Relaxed surfaces of OsSb2O6 (C2/c)

Miller indices refer to the conventional cell with roughly a = 12.0 Å, b = 14.5 Å, c = 5.4 Å, beta = 104.4°. A slab's termination, or an adsorbate's site, needn't be the most stable one. Unless it was free, the lattice is the bulk crystal's, which may come from another functional.

A (010) slab (48 O, 8 Os and 16 Sb atoms, net moment 4 μB), relaxed in r2SCAN:
72
Lattice="5.3902 0 0 -2.8621 11.6482 0 0 0 28.8702" pbc="T T F"
Sb 4.682 2.871 7.291
Sb 2.504 5.954 7.384
O 0.839 6.885 7.873
O -0.995 4.728 7.965
O 3.024 2.229 8.068
O 2.102 9.283 8.399
O 0.406 2.174 8.699
O 1.701 4.644 8.729
O 3.551 7.008 8.748
O -0.61 9.454 8.89
Sb -0.056 5.921 9.303
Os 1.99 2.887 9.601
Os -2.083 8.845 9.557
Sb 1.188 11.614 9.796
O 2.278 1.074 10.368
O -2.417 10.567 10.451
O 3.516 3.428 10.566
O 1.795 8.144 10.732
O 0.833 3.439 11.01
O -1 8.143 11.079
O 4.949 1.09 11.239
O 0.294 10.536 11.262
Sb 1.366 0.044 11.861
Os -0.702 2.921 11.979
Os 0.55 8.727 12.029
Sb 2.606 5.887 12.168
O -0.986 4.719 12.757
O 0.823 6.932 12.806
O 3.155 2.225 12.979
O 2.03 9.442 13.086
O 0.415 2.216 13.416
O -0.605 9.443 13.447
O 1.711 4.735 13.58
O 3.506 6.921 13.626
Sb -0.077 5.778 14.254
Sb 1.986 2.913 14.404
Sb -2.141 8.737 14.467
Sb 1.187 11.602 14.617
O 2.242 1.097 15.244
O -2.416 10.559 15.29
O 3.521 3.619 15.423
O 1.679 8.04 15.454
O 0.766 3.617 15.784
O -0.971 8.049 15.891
O 4.95 1.108 16.064
O 0.278 10.543 16.113
Sb 1.342 0.063 16.702
Os 4.676 2.903 16.841
Os 0.562 8.745 16.891
Sb 2.63 5.868 17.009
O -0.97 4.712 17.608
O 0.823 6.915 17.631
O 3.126 2.319 17.792
O 2.097 9.263 17.861
O 0.531 2.319 18.138
O -0.61 9.252 18.304
O 1.709 4.743 18.419
O 3.542 6.898 18.503
Sb -0.076 5.789 19.075
Os 2.043 3.021 19.314
Os -2.136 8.711 19.269
Sb 4.07 0.097 19.567
O 3.516 3.63 19.98
O 2.287 1.184 20.122
O -2.425 10.468 20.141
O 1.67 7.998 20.172
O 0.838 3.459 20.471
O -1.102 8.053 20.802
O 0.269 10.552 20.905
O 4.965 1.061 20.997
Sb 1.24 0.13 21.486
Sb 0.555 8.695 21.58

A (010) slab (48 O, 8 Os and 16 Sb atoms), relaxed in r2SCAN with the first 27 atoms held:
72
Lattice="5.3902 0 0 -2.8621 11.6482 0 0 0 28.6966" pbc="T T F"
Sb 1.348 0 11.836
Os -0.714 2.912 12.011
Os 0.547 8.736 12.011
Sb 2.612 5.824 12.186
O -0.992 4.717 12.784
O 0.825 6.931 12.784
O 3.154 2.21 13.021
O 2.069 9.438 13.021
O 0.413 2.215 13.447
O -0.58 9.434 13.447
O 1.708 4.728 13.6
O 3.515 6.92 13.6
Sb -0.084 5.824 14.261
Sb 1.98 2.912 14.435
Sb -2.147 8.736 14.435
Sb 4.043 0 14.609
O 2.251 1.096 15.27
O -2.418 10.552 15.27
O 3.546 3.609 15.423
O 1.677 8.039 15.423
O 0.805 3.614 15.849
O -0.972 8.034 15.849
O 4.951 1.107 16.087
O 0.272 10.541 16.087
Sb 1.348 0 16.685
Os 4.673 2.912 16.859
Os 0.55 8.736 16.859
Sb 4.657 2.811 7.288
Sb 0.566 8.837 7.288
Sb 2.612 5.824 7.445
O 2.96 2.271 8.007
O -0.993 4.731 7.963
O 0.826 6.917 7.963
O 2.263 9.377 8.007
O 0.354 2.195 8.729
O -0.521 9.453 8.729
O 1.653 4.696 8.768
O 3.57 6.952 8.768
Sb -0.083 5.824 9.441
Os 1.97 2.881 9.638
Os -2.137 8.768 9.638
Sb 4.043 0 9.8
O 2.262 1.09 10.383
O -2.429 10.558 10.383
O 3.51 3.453 10.577
O 1.713 8.195 10.576
O 0.816 3.502 11.044
O -0.983 8.146 11.044
O 4.945 1.099 11.242
O 0.278 10.55 11.242
Sb 2.611 5.824 17.004
O -0.981 4.712 17.615
O 0.814 6.936 17.615
O 3.178 2.338 17.828
O 2.045 9.311 17.828
O 0.564 2.365 18.153
O -0.732 9.282 18.153
O 1.662 4.764 18.415
O 3.561 6.885 18.414
Sb -0.084 5.824 19.093
Os 2.008 3.022 19.356
Os 3.215 8.626 19.356
Sb 4.043 0.001 19.62
O 3.415 3.728 20.01
O 1.809 7.919 20.01
O 2.252 1.295 20.111
O -2.418 10.353 20.11
O 0.762 3.549 20.453
O -0.929 8.098 20.453
O 5.071 0.984 20.927
O 0.154 10.663 20.924
Sb 1.349 -0.001 21.523

A (100) slab (48 O, 8 Os and 16 Sb atoms), relaxed in r2SCAN:
72
Lattice="5.3902 0 0 0 14.4902 0 0 0 26.0282" pbc="T T F"
Sb 4.154 3.806 7.87
Sb 4.192 8.625 7.884
Sb 4.201 13.503 7.881
O 2.359 2.976 8.238
O 2.352 7.76 8.345
O 4.904 11.739 8.323
O 2.36 12.655 8.315
O 4.933 2.081 8.444
O 4.895 6.878 8.43
O 3.232 9.821 9.349
O 3.242 0.179 9.406
O 0.326 4.567 9.411
O 3.255 5 9.396
O 0.346 9.357 9.375
O 0.34 14.204 9.423
Sb 1.946 3.57 10.039
Os 1.977 13.266 10.045
Os 4.705 1.263 10.145
Os 1.984 8.39 10.07
Sb 4.732 10.949 10.09
Os 4.71 6.106 10.159
O 0.848 7.045 10.734
O 0.866 2.149 10.845
O 3.541 2.631 10.829
O 3.497 7.449 10.779
O 0.926 11.83 10.798
O 3.514 12.315 10.812
O 1.712 4.457 11.839
O 4.402 0.427 11.926
O 1.678 9.268 11.892
O 4.412 10.093 11.898
O 1.687 14.091 11.877
O 4.416 5.268 11.952
Sb 2.599 1.006 13.004
Sb 2.611 5.827 13.01
Sb 5.308 8.664 13.018
Sb 2.61 10.703 12.975
Sb 5.319 13.484 13.024
Sb 5.308 3.788 13.053
O 3.507 4.397 14.13
O 0.85 5.222 14.137
O 3.502 9.222 14.076
O 3.517 14.063 14.102
O 0.841 0.399 14.151
O 0.816 10.033 14.189
O 4.404 2.176 15.216
O 1.602 2.66 15.23
O 4.421 7.041 15.25
O 4.377 11.859 15.199
O 1.662 12.341 15.183
O 1.68 7.445 15.294
Sb 3.186 3.541 15.938
Os 3.208 8.384 15.869
Os 3.213 13.227 15.883
Os 0.551 1.224 15.983
Os 0.544 6.1 15.958
Sb 0.582 10.92 15.989
O 2.188 0.286 16.605
O 4.664 9.491 16.632
O 2.202 9.923 16.618
O 4.676 14.311 16.622
O 4.686 4.669 16.679
O 2.182 5.134 16.653
O 3.023 7.612 17.598
O 2.985 12.41 17.584
O 0.168 1.835 17.713
O 3.014 2.752 17.705
O 0.177 6.731 17.683
O 0.169 11.514 17.79
Sb 3.717 0.987 18.147
Sb 3.727 5.865 18.144
Sb 3.764 10.684 18.158

A (110) slab (96 O, 16 Os and 32 Sb atoms), relaxed in r2SCAN with the first 68 atoms held:
144
Lattice="5.3902 0 0 -2.8621 18.5916 0 0 0 32.049" pbc="T T F"
O 3.5 0.543 11.762
O 2.069 9.839 11.762
O 0.851 0.208 12.026
O -0.58 9.504 12.026
Sb 3.244 8.297 12.101
Sb 1.813 17.593 12.101
O 1.677 7.09 12.177
O 0.246 16.386 12.177
O -0.972 6.755 12.44
O -2.403 16.051 12.44
Sb -0.084 2.852 12.742
O 0.812 4.672 12.685
Sb -1.515 12.147 12.742
O -0.619 13.968 12.685
O 3.507 3.999 13.226
O 2.076 13.295 13.226
Os 0.55 6.408 13.62
Os -0.881 15.703 13.62
O 2.972 8.784 14.04
O 1.541 18.079 14.04
Sb 2.612 0.69 14.48
O 0.272 8.141 14.543
Sb 1.181 9.986 14.48
O -1.159 17.436 14.543
O 2.055 5.966 14.681
O 0.624 15.262 14.681
O -0.64 5.67 14.919
O -2.071 14.966 14.919
Os 3.245 4.539 15.122
Os 1.814 13.835 15.122
O 1.723 3.313 15.208
O 0.292 12.608 15.208
O 4.372 2.983 15.478
O 2.941 12.279 15.478
O 0.82 0.862 15.749
O -0.611 10.157 15.749
Sb 3.876 8.368 15.78
Sb 2.445 17.664 15.78
O 3.52 0.232 16.269
O 2.089 9.528 16.269
Sb 0.549 2.65 16.641
Sb -0.883 11.946 16.641
O 2.967 5.068 17.013
O 1.536 14.364 17.013
O 0.277 4.439 17.533
Sb 1.181 6.228 17.501
O -1.154 13.734 17.533
Sb -0.251 15.524 17.501
O 2.115 2.317 17.803
O 0.684 11.613 17.803
O 4.764 1.988 18.074
O 3.333 11.283 18.074
Os 3.242 0.761 18.159
Os 1.811 10.057 18.159
O 0.306 8.926 18.363
O -1.125 18.222 18.363
O 3.001 8.63 18.601
O 1.57 17.925 18.601
O -0.606 6.455 18.738
O -2.037 15.751 18.738
Sb 3.876 4.61 18.802
Sb 2.445 13.906 18.802
O 2.084 5.812 19.242
O 0.653 15.108 19.242
Os -0.884 8.188 19.661
Os -2.315 17.484 19.661
O 2.98 1.301 20.055
O 1.549 10.597 20.055
O 4.795 2.458 7.293
O 3.364 11.755 7.293
Sb 2.035 4.552 7.637
Sb 0.604 13.848 7.637
O -1.05 7.105 7.911
O -2.481 16.401 7.911
O 1.669 6.404 8.299
Sb 2.701 8.165 8.323
O 0.238 15.7 8.298
Sb 1.27 17.462 8.323
O 3.583 4.299 8.797
O 2.153 13.596 8.797
Os 4.689 2.695 9.005
O 0.82 3.92 9.021
Os 3.258 11.991 9.005
O -0.611 13.216 9.021
O 3.177 1.628 9.315
O 1.746 10.924 9.315
O 0.449 1.335 9.556
Sb -0.151 6.666 9.614
O -0.982 10.631 9.556
Sb -1.582 15.962 9.614
O 0.811 8.465 9.662
O -0.62 17.76 9.662
O 3.46 7.84 10.167
O 2.029 17.136 10.167
Os 1.987 0.873 10.59
Os 0.556 10.168 10.59
O 4.427 3.271 10.983
O 2.996 12.567 10.983
O 1.725 2.611 11.539
Sb 2.631 4.427 11.461
O 0.294 11.907 11.539
Sb 1.2 13.723 11.461
Sb 1.047 2.418 20.473
Sb -0.384 11.713 20.474
O 0.327 0.542 20.661
O -1.104 9.837 20.66
O 0.623 7.725 20.867
O -0.808 17.021 20.866
Sb 1.838 6.218 21.216
Sb 0.406 15.513 21.216
O 0.46 4.815 21.272
O 3.445 7.512 21.251
O -0.973 14.111 21.272
O 2.014 16.807 21.251
O 3.216 4.828 21.365
O 1.783 14.122 21.366
O 4.717 2.607 21.758
O 3.286 11.902 21.759
Sb 3.635 0.946 21.952
Sb 2.202 10.242 21.953
O 1.983 2.158 22.251
O 0.552 11.453 22.251
Os 4.554 4.363 22.687
Os 3.123 13.659 22.687
Sb -0.712 8.07 22.991
Sb -2.143 17.365 22.991
O 1.549 6.645 23.118
O 0.117 15.94 23.118
O 4.355 6.148 23.569
O 2.923 15.444 23.568
O 0.443 3.766 23.842
O -0.987 13.064 23.843
O 3.069 4.157 23.933
O 1.638 13.452 23.934
O 3.369 1.583 24.206
O 1.936 10.878 24.208
Os 1.941 2.643 24.325
Os 0.509 11.941 24.327
O 3.351 8.228 24.451
O 1.92 17.523 24.452
Sb 2.65 6.394 24.72
Sb 1.218 15.689 24.72
O 1.332 2.344 25.874
O -0.098 11.646 25.878
